Relaxed structures from a DFT study of a Ga vacancy near the interface of Al2O3 on GaN(0001)

They can include metastable forms and reference structures, such as a clean host or a free molecule. Learned potentials proposed many of the starting structures, and made any amorphous part.

A periodic cell (Al104Ga149H8N150O158, net moment 3 μB), relaxed in HSE06:
569
Lattice="11.037 11.47 0 -11.92 11.47 0 -0.3313 -0.3754 23.6772" pbc="T T T"
N -3.617 5.501 0.045
N 0.787 10.093 0.039
N 0.351 21.56 0.039
N 2.517 3.997 0.086
N -0.524 4.788 0.132
N 7.011 8.784 0.077
N -3.176 13.912 0.112
N 8.301 13.931 0.119
N 2.091 15.474 0.076
N -0.946 16.248 0.119
N 0.334 1.691 0.198
N 4.676 6.255 0.207
N -4.521 8.558 0.153
N -7.577 9.367 0.186
N 3.893 9.371 0.195
N -5.387 11.644 0.238
N 6.091 11.666 0.243
N -0.106 13.159 0.196
N 4.306 17.741 0.171
N 1.664 7.077 0.274
N -1.442 7.835 0.293
N -2.324 10.885 0.28
N 9.161 10.9 0.282
N 1.243 18.534 0.255
N -1.872 19.306 0.291
Ga -8.934 10.631 0.742
Ga 2.535 10.629 0.744
Ga -6.77 12.958 0.676
Ga 4.708 12.971 0.677
Ga -9.764 13.672 0.704
Ga 1.715 13.666 0.702
Ga -4.595 15.173 0.672
Ga 6.914 15.213 0.675
Ga -1.001 3.015 0.776
Ga 4.317 4.506 0.763
Ga 1.232 5.252 0.803
Ga -1.901 6.007 0.804
Ga -4.923 6.754 0.772
Ga 3.499 7.559 0.828
Ga 0.334 8.362 0.838
Ga -5.815 9.83 0.827
Ga 5.62 9.868 0.849
Ga -0.516 11.339 0.799
Ga -3.622 12.191 0.85
Ga -1.446 14.476 0.769
Ga 3.872 15.946 0.752
Ga 0.797 16.711 0.799
Ga -2.298 17.487 0.807
Ga 3.041 19.048 0.819
Ga -0.091 19.833 0.834
Ga -0.948 22.817 0.799
Ga -2.799 9.083 0.884
Ga 8.725 9.099 0.907
Ga 7.858 12.208 0.855
N 2.107 2.202 2.678
N -0.979 2.977 2.727
N 4.294 4.483 2.733
N -4.952 6.792 2.732
N -8.941 10.626 2.708
N 2.533 10.632 2.712
N -0.531 11.381 2.741
N 10.953 11.379 2.742
N -6.739 12.917 2.668
N 4.736 12.925 2.668
N 1.666 13.679 2.674
N -1.422 14.449 2.721
N -4.531 15.202 2.663
N 6.951 15.204 2.677
N 3.862 15.968 2.714
N 0.786 16.739 2.742
N -2.306 17.492 2.745
N 1.223 5.268 2.75
N -1.87 6.02 2.756
N 3.415 7.58 2.774
N 0.34 8.341 2.775
N -2.763 9.096 2.807
N 8.727 9.102 2.817
N -5.835 9.859 2.764
N 5.634 9.875 2.774
N -3.636 12.164 2.777
N 7.844 12.168 2.782
N 2.992 19.038 2.756
N -0.092 19.805 2.769
N 6.516 6.809 2.986
Ga -8.492 12.411 3.344
Ga 2.984 12.413 3.345
Ga -6.29 14.691 3.337
Ga 5.195 14.696 3.335
Ga 0.352 1.703 3.363
Ga 2.537 3.975 3.365
Ga -0.54 4.756 3.389
Ga -3.641 5.505 3.361
Ga 4.703 6.268 3.351
Ga 1.656 7.052 3.397
Ga -1.428 7.809 3.393
Ga -4.527 8.573 3.406
Ga 6.96 8.636 3.427
Ga -7.613 9.362 3.373
Ga 3.854 9.363 3.384
Ga 0.789 10.119 3.405
Ga -2.303 10.887 3.399
Ga 9.184 10.902 3.407
Ga -5.417 11.659 3.367
Ga 6.06 11.678 3.375
Ga -0.091 13.172 3.359
Ga -3.196 13.954 3.366
Ga 8.283 13.963 3.373
Ga 2.106 15.451 3.362
Ga -0.973 16.22 3.386
Ga -4.058 16.946 3.351
Ga 4.319 17.75 3.359
Ga 1.231 18.519 3.394
Ga -1.861 19.278 3.401
Ga 0.353 21.588 3.404
N 0.344 1.695 5.321
N 2.533 3.984 5.326
N -0.54 4.751 5.344
N -3.633 5.52 5.314
N 4.745 6.292 5.32
N 1.655 7.046 5.348
N -1.422 7.811 5.343
N -4.516 8.59 5.348
N -7.615 9.359 5.324
N 3.862 9.363 5.334
N 0.78 10.11 5.349
N -2.297 10.884 5.346
N -5.405 11.654 5.317
N 6.073 11.66 5.322
N -8.499 12.408 5.305
N 2.979 12.411 5.305
N -0.097 13.167 5.317
N -3.183 13.944 5.322
N 8.296 13.944 5.329
N -6.278 14.696 5.297
N 5.199 14.7 5.296
N 2.096 15.457 5.32
N -0.979 16.223 5.338
N -4.07 16.987 5.31
N 4.315 17.764 5.312
N 1.22 18.515 5.342
N -1.86 19.281 5.345
N 0.34 21.578 5.347
N 6.966 8.606 5.365
N 9.184 10.887 5.351
Ga 4.308 4.499 5.928
Ga 6.522 6.799 5.942
Ga -6.737 12.919 5.949
Ga 3.871 15.974 5.928
Ga -0.087 -0.08 5.997
Ga 2.101 2.203 5.978
Ga -0.972 2.966 5.981
Ga 1.22 5.263 5.991
Ga -1.871 6.026 5.968
Ga -4.951 6.798 5.951
Ga -8.048 7.57 5.953
Ga 3.422 7.572 5.957
Ga 0.338 8.325 5.99
Ga -2.737 9.094 5.975
Ga 8.749 9.099 5.985
Ga -5.847 9.872 5.958
Ga 5.625 9.882 5.971
Ga -8.936 10.632 5.976
Ga 2.538 10.635 5.979
Ga -0.533 11.39 5.993
Ga -3.634 12.154 5.96
Ga 7.845 12.157 5.967
Ga 4.74 12.925 5.952
Ga 1.659 13.675 5.975
Ga -1.414 14.435 5.976
Ga -4.518 15.207 5.953
Ga 6.962 15.212 5.954
Ga 0.782 16.733 5.988
Ga -2.309 17.496 5.969
Ga -0.096 19.794 5.99
N 2.094 2.201 7.938
N -0.961 2.954 7.942
N -4.068 3.743 7.903
N 4.31 4.513 7.872
N -1.874 6.023 7.918
N -4.94 6.816 7.895
N 6.539 6.817 7.889
N -8.054 7.576 7.901
N 3.423 7.577 7.906
N 0.344 8.316 7.944
N -2.717 9.094 7.925
N -5.849 9.884 7.904
N 5.628 9.887 7.913
N -8.948 10.631 7.923
N 2.529 10.633 7.926
N -0.519 11.378 7.949
N -3.629 12.143 7.912
N 7.85 12.143 7.918
N -6.747 12.923 7.895
N 4.731 12.925 7.897
N 1.652 13.673 7.935
N -1.403 14.425 7.936
N -4.509 15.213 7.9
N 3.869 15.984 7.871
N -2.314 17.494 7.916
N -0.095 19.785 7.941
N -3.155 20.564 7.93
N 1.214 5.262 7.963
N -11.995 11.377 7.951
N 0.773 16.733 7.958
Ga -2.743 2.457 8.54
Ga 2.568 3.981 8.544
Ga -6.712 6.302 8.489
Ga 4.766 6.302 8.486
Ga -4.503 8.619 8.514
Ga 6.975 8.619 8.514
Ga -7.617 9.366 8.538
Ga 3.859 9.367 8.542
Ga -3.184 13.926 8.536
Ga -6.289 14.707 8.502
Ga 5.19 14.708 8.505
Ga 2.128 15.451 8.542
Ga 0.347 1.672 8.631
Ga -0.576 4.751 8.58
Ga -3.638 5.531 8.558
Ga 1.673 7.058 8.577
Ga -1.416 7.79 8.585
Ga -10.689 10.086 8.614
Ga 0.787 10.086 8.614
Ga -2.287 10.882 8.577
Ga 9.193 10.884 8.581
Ga -5.41 11.674 8.551
Ga 6.068 11.678 8.558
Ga -8.5 12.404 8.583
Ga 2.978 12.405 8.584
Ga -0.095 13.142 8.627
Ga -1.017 16.22 8.577
Ga -4.08 17.002 8.554
Ga 1.235 18.528 8.575
Ga -1.854 19.26 8.586
N -6.696 6.322 10.412
N 4.783 6.322 10.41
N -4.49 8.671 10.446
N 6.989 8.671 10.445
N -6.29 14.728 10.427
N 5.188 14.729 10.43
N -2.739 2.461 10.476
N 2.599 3.979 10.505
N -3.665 5.536 10.519
N -1.409 7.755 10.538
N -7.626 9.378 10.478
N 3.852 9.379 10.48
N -2.261 10.888 10.524
N 9.218 10.889 10.527
N -5.432 11.721 10.497
N 6.045 11.723 10.504
N -8.523 12.399 10.537
N 2.956 12.4 10.538
N -3.179 13.93 10.471
N 2.158 15.45 10.501
N -4.106 17.007 10.515
N -1.849 19.225 10.538
N 0.344 1.639 10.628
N -0.604 4.747 10.554
N 1.698 7.031 10.56
N -10.676 10.02 10.577
N 0.802 10.02 10.578
N -0.097 13.108 10.624
N -1.045 16.217 10.55
N 1.257 18.501 10.558
Ga 1.222 5.219 11.005
Ga -4.529 15.192 11.045
Ga 0.781 16.689 11.002
Ga -1.005 2.933 11.143
Ga -4.088 3.723 11.05
Ga 4.376 4.559 11.07
Ga -4.966 6.875 11.068
Ga 6.513 6.875 11.067
Ga -7.987 7.59 11.082
Ga 3.491 7.589 11.081
Ga -2.705 9.112 11.09
Ga 8.774 9.112 11.089
Ga -5.847 9.926 11.059
Ga 5.631 9.926 11.059
Ga -1.447 14.402 11.14
Ga 3.934 16.03 11.071
Ga 2.123 2.217 11.203
Ga -8.939 10.616 11.206
Ga 2.538 10.616 11.207
Ga -3.639 12.147 11.163
Ga 7.839 12.148 11.169
Ga -6.771 12.993 11.159
Ga 4.704 12.996 11.166
Ga 1.68 13.688 11.2
Ga -1.945 6.024 11.271
Ga 0.339 8.238 11.252
Ga -11.987 11.272 11.296
Ga -0.51 11.272 11.295
Ga -2.386 17.493 11.269
Ga -0.102 19.708 11.251
H -3.601 12.115 12.703
H 7.879 12.112 12.708
O 1.093 5.032 12.836
O -4.888 7.394 12.831
O 6.592 7.395 12.829
O 0.656 16.502 12.832
O -7.588 7.513 12.881
O 3.891 7.512 12.88
O -2.397 8.964 12.919
O -6.146 10.001 12.874
O 5.333 10.001 12.875
O -7.115 13.397 12.933
O 4.355 13.408 12.94
O -4.605 14.844 12.866
O 6.873 14.844 12.873
O -7.161 16.242 12.92
O 4.32 16.246 12.92
O -2.837 20.435 12.918
O 1.839 2.462 13.043
O 1.4 13.932 13.038
O -1.085 3.008 13.08
O -2.442 6.138 13.133
O -0.242 10.707 13.092
O -8.92 10.837 13.092
O 2.559 10.838 13.093
O -1.525 14.476 13.076
O -2.882 17.61 13.13
O -0.682 22.178 13.092
O 0.228 7.853 13.161
O -0.21 19.323 13.16
Al -3.331 7.677 13.661
Al -6.319 14.768 13.74
Al 5.161 14.776 13.746
Al -3.771 19.147 13.659
Al 0.509 3.592 13.789
Al -6.177 8.39 13.803
Al 5.302 8.389 13.801
Al 0.071 15.06 13.784
Al -2.757 2.906 13.886
Al 4.035 6.079 13.91
Al 0.839 6.379 13.94
Al -7.312 10.898 13.938
Al 4.167 10.897 13.94
Al -3.2 14.372 13.88
Al 3.596 17.55 13.911
Al 0.4 17.848 13.936
Al -0.903 9.204 14.066
Al -1.344 20.675 14.065
Al -10.346 11.135 14.308
Al 1.134 11.131 14.307
Al -9.085 13.865 14.53
Al 2.403 13.866 14.521
O -3.26 12.799 14.746
O 8.217 12.803 14.749
O -0.287 5.236 14.83
O 2.435 6.201 14.752
O -4.505 8.624 14.849
O 6.976 8.626 14.847
O -0.725 16.704 14.822
O 1.994 17.671 14.751
Al -2.139 5.741 14.914
Al -2.577 17.21 14.909
O 5.092 6.868 15.05
O -7.221 9.425 14.971
O 4.257 9.424 14.97
O -6.386 11.94 15.01
O 5.097 11.941 15.01
O -7.795 15.038 14.998
O 3.684 15.05 15.002
O -6.39 6.869 15.055
O -1.835 7.626 15.102
O -2.273 19.096 15.099
O 0.421 0.781 15.175
O -2.506 4.025 15.179
O 0.712 9.62 15.234
O -2.028 10.248 15.211
O 9.45 10.249 15.212
O -8.875 12.212 15.218
O -0.015 12.249 15.174
O 2.61 12.215 15.217
O -5.256 14.441 15.211
O 6.219 14.448 15.223
O -2.947 15.495 15.169
O 0.27 21.092 15.233
O 0.917 14.611 15.35
O 1.352 3.142 15.356
Al -1.767 11.974 15.362
Al 9.707 11.975 15.367
Al -4.892 12.64 15.582
Al 6.587 12.643 15.586
O -3.95 5.945 15.663
O -4.388 17.416 15.661
Al -3.506 9.639 15.934
Al 7.972 9.64 15.934
Al -4.972 7.327 16.12
Al 6.507 7.327 16.115
Al -4.013 4.223 16.289
Al -4.454 15.689 16.277
Al 2.428 6.487 16.503
O -4.216 11.091 16.547
O 7.267 11.095 16.549
Al -7.416 12.31 16.498
Al 4.065 12.31 16.498
Al 1.99 17.962 16.5
Al 0.627 1.974 16.636
Al -0.156 5.071 16.633
Al 0.192 13.442 16.632
Al -0.588 16.537 16.623
Al -7.403 9.16 16.659
Al 4.073 9.161 16.657
Al -7.579 15.42 16.724
Al 3.907 15.424 16.729
O -1.148 1.448 16.836
O -8.885 8.217 16.84
O 2.594 8.213 16.838
O -1.585 12.919 16.829
O 0.751 6.508 16.886
Al 0.977 9.08 16.888
O -2.179 17.293 16.948
O 0.314 17.973 16.883
Al 0.536 20.556 16.885
O -1.746 5.828 16.96
Al -1.861 7.61 17.021
Al -2.301 19.077 17.017
O -3.507 8.278 17.078
O 7.975 8.278 17.077
O -5.764 12.903 17.197
O 5.715 12.903 17.201
O -6.149 8.056 17.35
O 5.335 8.064 17.34
O -8.101 13.827 17.293
O 3.382 13.831 17.293
O 3.228 5.203 17.398
O -0.711 8.897 17.437
O -5.995 15.972 17.354
O 5.483 15.984 17.372
O 2.793 16.684 17.409
O -1.151 20.365 17.436
O -0.007 3.559 17.508
O -7.499 10.752 17.461
O 3.981 10.753 17.459
O -0.431 15.028 17.5
O -2.967 3.822 17.772
O -3.402 15.285 17.757
Al -1.908 2.464 18.026
Al -2.356 13.92 18.021
Al -4.768 11.828 18.067
Al 6.715 11.833 18.07
O -10.419 12.861 18.118
O 1.066 12.861 18.121
O -9.932 9.848 18.473
O 1.554 9.845 18.473
Al -2.413 5.359 18.698
O -3.419 12.646 18.748
Al -2.842 16.819 18.675
O 8.062 12.656 18.752
O -1.78 7.219 19.002
Al 5.067 7.677 19.05
Al -8.61 13.797 18.984
Al 2.87 13.79 18.982
O -2.225 18.674 18.993
Al -6.411 7.682 19.065
Al -1.204 9.3 19.12
Al -1.64 20.785 19.112
O -5.57 10.795 19.248
O 5.913 10.793 19.245
Al -10.386 11.449 19.204
Al 1.092 11.442 19.203
Al -6.034 16.111 19.176
Al 5.454 16.11 19.198
O 2.14 3.68 19.349
O -0.629 11.015 19.313
O -1.072 22.496 19.317
Al 0.317 3.475 19.387
O -0.767 4.963 19.444
Al 2.946 5.32 19.395
O -6.829 6.014 19.417
O 4.66 6.01 19.37
O -7.738 8.815 19.426
O 3.747 8.812 19.421
O -2.794 10.116 19.366
O 8.688 10.118 19.36
Al 4.093 10.648 19.358
Al -7.389 10.654 19.358
Al -0.122 14.932 19.372
O 1.703 15.146 19.351
O -1.2 16.426 19.437
Al 2.489 16.792 19.372
O -0.913 2.204 19.506
O 1.678 6.639 19.464
O -1.35 13.662 19.489
O 1.23 18.114 19.459
O -8.53 12.072 19.599
O 2.955 12.069 19.601
O -3.94 5.202 19.708
Al 1.943 8.443 19.655
Al -2.055 11.968 19.678
Al 9.422 11.979 19.684
O -7.105 14.748 19.672
O 4.373 14.746 19.678
O -4.378 16.664 19.678
Al 1.495 19.917 19.651
Al -0.195 6.664 19.819
Al -0.643 18.132 19.812
O -4.99 8.103 19.944
O 6.495 8.092 19.925
Al -4.366 9.69 19.871
Al 7.116 9.684 19.858
O 0.114 8.497 20.083
O -0.337 19.968 20.081
O -10.339 11.185 21.138
O 1.141 11.186 21.136
O 0.547 3.643 21.311
O 3.093 5.127 21.297
O -7.506 10.623 21.323
O 3.977 10.614 21.326
O 0.106 15.09 21.303
O 2.609 16.605 21.302
O -2.599 12.094 21.409
O 8.873 12.098 21.415
O -5.186 13.582 21.356
O 6.294 13.571 21.358
O -9.447 8.649 21.47
O 2.039 8.652 21.472
O -8.513 13.756 21.547
O 2.969 13.751 21.548
O -2.922 15.291 21.53
O 5.365 16.249 21.537
O -6.1 16.255 21.539
O -2.512 3.859 21.591
O -0.706 6.316 21.557
O 7.247 9.739 21.626
O -4.238 9.757 21.639
Al -6.68 14.434 21.561
Al 4.801 14.419 21.56
Al -4.3 16.569 21.573
O -1.156 17.779 21.552
Al -3.874 5.131 21.654
O -3.464 6.922 21.73
O -6.655 7.644 21.747
O -1.45 9.258 21.743
Al -8.758 11.93 21.677
Al 2.725 11.92 21.675
O -3.919 18.367 21.741
O 4.832 7.634 21.75
Al 6.615 8.037 21.845
Al 0.478 9.591 21.767
O -1.897 20.722 21.75
Al 0.031 21.062 21.766
Al 2.249 3.658 21.877
Al -0.866 4.521 21.927
Al -4.852 8.07 21.892
Al -3.57 13.596 21.899
Al 7.907 13.608 21.909
Al 1.802 15.11 21.86
Al -1.302 15.977 21.908
Al -7.821 9.006 22.007
Al 3.664 8.993 22.017
Al 4.037 17.368 21.986
Al 4.501 5.889 22.089
Al -1.854 7.524 22.145
Al -2.712 10.472 22.138
Al 8.761 10.471 22.137
Al -2.308 18.987 22.139
H -0.018 1.299 22.857
H 1.349 6.727 22.934
H -5.684 11.239 22.897
H 5.791 11.249 22.902
H -0.458 12.761 22.855
H 0.91 18.187 22.915
N -4.166 16.386 23.567
N -8.833 11.983 23.654
N 2.648 11.985 23.655
N -6.675 14.337 23.66
N 4.818 14.345 23.656
